Relaxed surfaces of Ti2O3 (Immm)

Miller indices refer to the conventional cell with roughly a = 3.1 Å, b = 3.8 Å, c = 9.6 Å. A slab's termination, or an adsorbate's site, needn't be the most stable one. Unless it was free, the lattice is the bulk crystal's, which may come from another functional.

A (103) slab with H2O added as an adsorbate (2 H, 97 O and 64 Ti atoms), relaxed in r2SCAN+U with the first 40 atoms held:
163
Lattice="7.6704 0 0 0 26.5741 0 0 0 21.7259" pbc="T T F"
O 0.007 6.032 5.943
O 5.758 12.677 5.944
O 3.841 19.318 5.944
O 1.923 25.961 5.946
O 3.824 5.88 5.968
O 1.904 12.521 5.971
O 7.656 19.165 5.97
O 5.742 25.811 5.965
Ti 1.913 1.498 6.259
Ti 5.749 1.48 6.252
O 1.896 3.438 6.339
Ti 3.831 8.123 6.256
Ti 7.665 8.143 6.258
O 7.649 10.079 6.337
Ti 1.913 14.768 6.254
Ti 5.748 14.786 6.257
O 5.73 16.723 6.336
Ti 3.832 21.429 6.257
Ti 7.668 21.41 6.255
O 3.814 23.366 6.336
O 3.882 1.054 6.444
O 7.622 1.064 6.45
O 5.787 3.513 6.376
Ti 1.927 5.536 6.372
Ti 5.74 5.542 6.374
O 1.965 7.695 6.446
O 5.702 7.705 6.449
O 3.87 10.156 6.381
Ti 0.008 12.18 6.371
Ti 3.818 12.186 6.377
O 0.046 14.342 6.446
O 1.95 16.798 6.376
Ti 1.902 18.828 6.374
Ti 5.759 18.822 6.37
O 1.866 20.991 6.445
O 5.799 20.983 6.447
O 0.019 23.443 6.38
Ti 3.849 25.467 6.371
Ti 7.658 25.474 6.375
O 3.784 14.349 6.451
O 1.919 1.35 8.292
O 5.751 1.35 8.322
O 0 7.998 8.287
O 3.832 7.996 8.326
O 1.914 14.638 8.323
O 5.752 14.643 8.288
O 3.833 21.282 8.287
O 7.666 21.282 8.326
Ti 1.917 3.53 8.39
Ti 5.757 3.539 8.375
Ti 0 10.168 8.381
Ti 3.831 10.175 8.373
Ti 1.914 16.814 8.37
Ti 5.753 16.81 8.38
Ti 3.827 23.452 8.378
Ti 7.667 23.462 8.371
O 1.898 5.593 8.454
O 5.774 5.608 8.457
O 7.653 12.246 8.46
O 3.847 12.259 8.471
O 1.93 18.898 8.47
O 5.736 18.888 8.461
O 0.001 25.543 8.473
O 3.827 25.528 8.46
Ti 3.842 1.027 8.633
Ti 7.661 1.034 8.632
Ti 1.921 7.664 8.629
Ti 5.744 7.67 8.625
Ti 0.003 14.312 8.629
Ti 3.827 14.317 8.627
Ti 1.907 20.954 8.625
Ti 5.756 20.953 8.624
O 0.008 3.151 8.724
O 3.834 3.153 8.738
O 1.913 9.797 8.695
O 5.755 9.796 8.711
O 3.838 16.441 8.713
O 7.666 16.444 8.697
O 1.916 23.081 8.701
O 5.745 23.08 8.705
O 1.929 3.472 10.548
O 5.752 3.484 10.539
O 3.837 10.144 10.53
O 7.666 10.149 10.511
O 1.919 16.773 10.528
O 5.748 16.784 10.51
O 3.832 23.417 10.508
O 7.661 23.415 10.531
Ti 1.943 5.623 10.621
Ti 5.724 5.634 10.615
Ti 0.006 12.263 10.597
Ti 3.828 12.267 10.596
Ti 1.912 18.895 10.594
Ti 5.758 18.899 10.594
Ti 3.817 25.53 10.591
Ti 7.664 25.547 10.592
O 1.89 7.688 10.749
O 3.837 1.037 10.761
O 7.652 1.038 10.775
O 5.778 7.708 10.752
Ti 1.917 9.764 10.849
Ti 5.75 9.775 10.839
O 3.85 14.338 10.762
O 7.655 14.326 10.752
Ti 3.834 16.406 10.842
O 1.929 20.958 10.753
O 5.734 20.971 10.758
Ti 1.906 23.031 10.843
Ti 5.747 23.039 10.836
Ti 3.848 3.144 10.855
Ti 7.668 3.129 10.856
O 0.001 5.278 10.937
O 3.833 5.293 10.874
O 1.918 11.948 10.897
O 5.751 11.95 10.933
Ti 0.001 16.4 10.853
O -0.001 18.587 10.901
O 3.835 18.578 10.936
O 1.905 25.217 10.898
O 5.744 25.213 10.933
O 1.954 5.613 12.742
O 5.717 5.651 12.71
Ti 3.777 0.953 12.832
Ti 1.896 7.776 12.846
Ti 5.755 7.781 12.84
O 1.877 9.798 12.844
O 0.049 12.239 12.773
O 3.785 12.246 12.78
O 7.622 16.42 12.848
O 1.868 18.852 12.785
O 5.801 18.875 12.768
Ti 1.906 21.008 12.849
Ti 5.765 21.019 12.849
O 3.773 25.449 12.752
O 0.032 25.508 12.783
Ti 7.649 1.099 12.862
O 7.635 3.196 12.894
O 5.779 9.875 12.886
Ti 0.013 14.391 12.85
Ti 3.826 14.398 12.855
O 3.861 16.494 12.888
O 1.972 23.041 12.85
O 5.732 23.112 12.883
O 3.924 3.035 12.956
Ti 7.654 5.155 12.971
Ti 1.919 11.819 12.969
Ti 5.755 11.802 12.967
Ti 0.001 18.438 12.971
Ti 3.841 18.424 12.968
Ti 1.869 25.028 12.963
Ti 5.744 25.039 12.968
Ti 3.825 5.355 13.178
O 3.84 7.475 13.243
O 5.733 0.566 13.283
O 1.89 0.716 13.254
O 7.661 7.286 13.281
O 5.744 13.91 13.282
O 1.927 14.065 13.255
O 3.844 20.531 13.282
O 7.665 20.69 13.25
H 4.232 3.251 13.86
O 4.087 4.676 14.981
H 4.403 5.161 15.745

A (103) slab with H2O added as an adsorbate (2 H, 97 O and 64 Ti atoms), relaxed in r2SCAN+U with the first 40 atoms held:
163
Lattice="7.6704 0 0 0 26.5741 0 0 0 21.7259" pbc="T T F"
O 0.007 6.032 5.943
O 5.758 12.677 5.944
O 3.841 19.318 5.944
O 1.923 25.961 5.946
O 3.824 5.88 5.968
O 1.904 12.521 5.971
O 7.656 19.165 5.97
O 5.742 25.811 5.965
Ti 1.913 1.498 6.259
Ti 5.749 1.48 6.252
O 1.896 3.438 6.339
Ti 3.831 8.123 6.256
Ti 7.665 8.143 6.258
O 7.649 10.079 6.337
Ti 1.913 14.768 6.254
Ti 5.748 14.786 6.257
O 5.73 16.723 6.336
Ti 3.832 21.429 6.257
Ti 7.668 21.41 6.255
O 3.814 23.366 6.336
O 3.882 1.054 6.444
O 7.622 1.064 6.45
O 5.787 3.513 6.376
Ti 1.927 5.536 6.372
Ti 5.74 5.542 6.374
O 1.965 7.695 6.446
O 5.702 7.705 6.449
O 3.87 10.156 6.381
Ti 0.008 12.18 6.371
Ti 3.818 12.186 6.377
O 0.046 14.342 6.446
O 1.95 16.798 6.376
Ti 1.902 18.828 6.374
Ti 5.759 18.822 6.37
O 1.866 20.991 6.445
O 5.799 20.983 6.447
O 0.019 23.443 6.38
Ti 3.849 25.467 6.371
Ti 7.658 25.474 6.375
O 3.784 14.349 6.451
O 1.917 1.352 8.29
O 5.75 1.352 8.32
O 0 7.995 8.289
O 3.833 7.996 8.327
O 1.914 14.633 8.324
O 5.751 14.64 8.289
O 3.834 21.283 8.287
O 7.667 21.283 8.326
Ti 1.917 3.523 8.382
Ti 5.749 3.531 8.37
Ti 0 10.168 8.381
Ti 3.832 10.176 8.373
Ti 1.912 16.818 8.374
Ti 5.752 16.814 8.384
Ti 0.001 23.462 8.373
Ti 3.829 23.455 8.382
O 1.902 5.599 8.464
O 5.765 5.613 8.471
O 7.653 12.242 8.462
O 3.847 12.257 8.474
O 1.931 18.896 8.466
O 5.733 18.886 8.457
O 0.004 25.545 8.472
O 3.829 25.531 8.461
Ti 3.841 1.026 8.629
Ti 7.661 1.031 8.628
Ti 1.922 7.668 8.628
Ti 5.744 7.673 8.626
Ti 0.003 14.315 8.629
Ti 3.826 14.32 8.629
Ti 1.909 20.957 8.627
Ti 5.757 20.955 8.625
O 0.003 3.153 8.714
O 3.83 3.155 8.698
O 1.913 9.796 8.696
O 5.756 9.794 8.713
O 3.836 16.438 8.718
O 7.665 16.442 8.709
O 1.919 23.083 8.701
O 5.747 23.081 8.706
O 1.914 3.488 10.518
O 5.755 3.495 10.523
O 3.837 10.134 10.531
O 7.666 10.136 10.513
O 1.914 16.767 10.538
O 5.748 16.779 10.517
O 3.838 23.428 10.512
O 7.664 23.424 10.53
Ti 1.922 5.611 10.598
Ti 5.746 5.618 10.595
Ti 0.006 12.253 10.595
Ti 3.829 12.263 10.596
Ti 1.898 18.904 10.6
Ti 5.767 18.907 10.603
Ti 0.005 25.55 10.597
Ti 3.825 25.546 10.598
O 3.84 1.034 10.753
O 7.661 1.046 10.764
Ti 7.664 3.119 10.844
O 1.903 7.673 10.754
O 5.767 7.689 10.763
Ti 5.75 9.761 10.843
O 3.851 14.331 10.769
O 7.654 14.319 10.753
Ti 3.832 16.412 10.848
O 1.935 20.966 10.753
O 5.73 20.981 10.757
Ti 5.752 23.052 10.84
Ti 3.838 3.113 10.854
O 3.834 5.297 10.903
O 7.669 5.292 10.938
Ti 1.919 9.752 10.851
O 1.919 11.936 10.898
O 5.751 11.935 10.939
Ti 7.667 16.407 10.866
O 3.833 18.575 10.932
O 7.668 18.587 10.894
Ti 1.913 23.044 10.852
O 1.915 25.225 10.9
O 5.752 25.228 10.934
O 5.793 18.89 12.747
O 3.869 3.131 12.849
O 1.966 5.572 12.783
O 5.703 5.594 12.776
O 1.876 9.768 12.847
O 0.05 12.211 12.772
O 3.786 12.232 12.783
Ti 0.018 14.352 12.836
O 1.867 18.873 12.765
Ti 1.905 21.039 12.848
Ti 5.762 21.039 12.845
O 1.957 23.066 12.848
O 0.048 25.523 12.781
O 3.784 25.516 12.775
Ti 0.008 1.107 12.856
Ti 3.819 1.101 12.851
O 7.648 3.207 12.89
Ti 1.929 7.738 12.851
Ti 5.739 7.745 12.853
O 5.771 9.847 12.89
Ti 3.827 14.394 12.856
O 7.603 16.396 12.881
O 3.863 16.494 12.897
O 5.729 23.143 12.886
Ti 7.665 5.142 12.969
Ti 3.834 5.159 12.972
Ti 1.925 11.791 12.967
Ti 5.753 11.779 12.97
Ti 3.831 18.441 12.959
Ti 0.004 18.483 13.036
Ti 1.914 25.095 12.97
Ti 5.748 25.076 12.966
O 7.66 20.711 13.244
O 5.759 0.614 13.281
O 1.905 0.768 13.259
O 7.661 7.251 13.284
O 3.842 7.409 13.256
O 5.748 13.888 13.294
O 1.927 14.045 13.257
O 3.842 20.543 13.284
H 7.404 16.837 14.557
O 7.495 17.677 15.085
H 6.691 17.797 15.596

A (103) slab (96 O and 64 Ti atoms), relaxed in r2SCAN+U with the first 40 atoms held:
160
Lattice="7.6704 0 0 0 26.5741 0 0 0 21.7259" pbc="T T F"
O 0.007 6.032 5.943
O 5.758 12.677 5.944
O 3.841 19.318 5.944
O 1.923 25.961 5.946
O 3.824 5.88 5.968
O 1.904 12.521 5.971
O 7.656 19.165 5.97
O 5.742 25.811 5.965
Ti 1.913 1.498 6.259
Ti 5.749 1.48 6.252
O 1.896 3.438 6.339
Ti 3.831 8.123 6.256
Ti 7.665 8.143 6.258
O 7.649 10.079 6.337
Ti 1.913 14.768 6.254
Ti 5.748 14.786 6.257
O 5.73 16.723 6.336
Ti 3.832 21.429 6.257
Ti 7.668 21.41 6.255
O 3.814 23.366 6.336
O 3.882 1.054 6.444
O 7.622 1.064 6.45
O 5.787 3.513 6.376
Ti 1.927 5.536 6.372
Ti 5.74 5.542 6.374
O 1.965 7.695 6.446
O 5.702 7.705 6.449
O 3.87 10.156 6.381
Ti 0.008 12.18 6.371
Ti 3.818 12.186 6.377
O 0.046 14.342 6.446
O 1.95 16.798 6.376
Ti 1.902 18.828 6.374
Ti 5.759 18.822 6.37
O 1.866 20.991 6.445
O 5.799 20.983 6.447
O 0.019 23.443 6.38
Ti 3.849 25.467 6.371
Ti 7.658 25.474 6.375
O 3.784 14.349 6.451
O 1.918 1.351 8.29
O 5.75 1.35 8.32
O 3.832 7.996 8.327
O 7.67 7.995 8.289
O 1.914 14.635 8.323
O 5.751 14.64 8.288
O 3.834 21.282 8.288
O 7.667 21.282 8.326
Ti 1.917 3.524 8.382
Ti 5.749 3.531 8.37
Ti -0.001 10.169 8.383
Ti 3.831 10.176 8.374
Ti 1.913 16.816 8.371
Ti 5.752 16.812 8.381
Ti 0.001 23.463 8.373
Ti 3.829 23.455 8.382
O 1.901 5.599 8.463
O 5.764 5.613 8.47
O 7.653 12.243 8.462
O 3.847 12.257 8.473
O 1.928 18.897 8.471
O 5.736 18.888 8.462
O 0.005 25.544 8.473
O 3.83 25.529 8.461
Ti 3.841 1.026 8.629
Ti 7.661 1.031 8.628
Ti 1.921 7.669 8.629
Ti 5.744 7.674 8.627
Ti 0.003 14.313 8.63
Ti 3.826 14.318 8.629
Ti 1.909 20.959 8.628
Ti 5.757 20.958 8.626
O 0.003 3.152 8.714
O 3.83 3.154 8.697
O 1.913 9.796 8.696
O 5.755 9.794 8.713
O 3.836 16.439 8.714
O 7.665 16.441 8.697
O 1.92 23.082 8.701
O 5.748 23.081 8.707
O 1.913 3.488 10.518
O 5.755 3.494 10.523
O 3.836 10.136 10.531
O 7.665 10.138 10.514
O 1.918 16.773 10.529
O 5.746 16.784 10.511
O 3.839 23.425 10.513
O 7.665 23.423 10.531
Ti 1.922 5.613 10.599
Ti 5.745 5.62 10.596
Ti 0.006 12.258 10.599
Ti 3.828 12.263 10.599
Ti 1.909 18.901 10.597
Ti 5.756 18.905 10.597
Ti 0.006 25.55 10.598
Ti 3.826 25.545 10.599
O 3.839 1.032 10.753
O 7.662 1.046 10.764
Ti 7.664 3.12 10.845
O 1.902 7.673 10.755
O 5.767 7.69 10.764
Ti 5.749 9.764 10.844
O 3.849 14.333 10.765
O 7.654 14.319 10.754
Ti 3.832 16.408 10.845
O 1.93 20.961 10.756
O 5.736 20.976 10.761
Ti 5.752 23.051 10.842
Ti 3.836 3.114 10.854
O 3.834 5.295 10.904
O 7.669 5.292 10.939
Ti 1.917 9.755 10.853
O 1.917 11.936 10.9
O 5.751 11.937 10.938
Ti 7.669 16.401 10.854
O 3.833 18.579 10.938
O 7.667 18.583 10.903
Ti 1.913 23.042 10.854
O 1.916 25.222 10.901
O 5.753 25.226 10.935
O 3.868 3.133 12.849
O 1.965 5.576 12.783
O 5.702 5.597 12.776
O 1.883 9.774 12.847
O 0.049 12.228 12.778
O 3.784 12.235 12.782
O 7.622 16.419 12.849
O 1.865 18.861 12.787
O 5.798 18.885 12.77
O 1.956 23.061 12.848
O 0.049 25.522 12.782
O 3.784 25.515 12.776
Ti 0.011 1.109 12.856
Ti 3.82 1.104 12.851
O 7.648 3.21 12.89
Ti 1.926 7.746 12.852
Ti 5.737 7.752 12.854
O 5.772 9.854 12.889
Ti 0.012 14.39 12.852
Ti 3.825 14.396 12.856
O 3.858 16.496 12.889
Ti 1.903 21.033 12.852
Ti 5.763 21.038 12.852
O 5.732 23.141 12.887
Ti 7.664 5.148 12.969
Ti 3.834 5.164 12.973
Ti 1.917 11.807 12.971
Ti 5.754 11.791 12.969
Ti 3.837 18.434 12.969
Ti 7.668 18.451 12.972
Ti 1.915 25.094 12.971
Ti 5.75 25.077 12.967
O 5.76 0.613 13.279
O 1.906 0.767 13.257
O 7.66 7.255 13.284
O 3.842 7.411 13.257
O 5.743 13.898 13.283
O 1.927 14.055 13.255
O 3.842 20.541 13.282
O 7.659 20.698 13.255
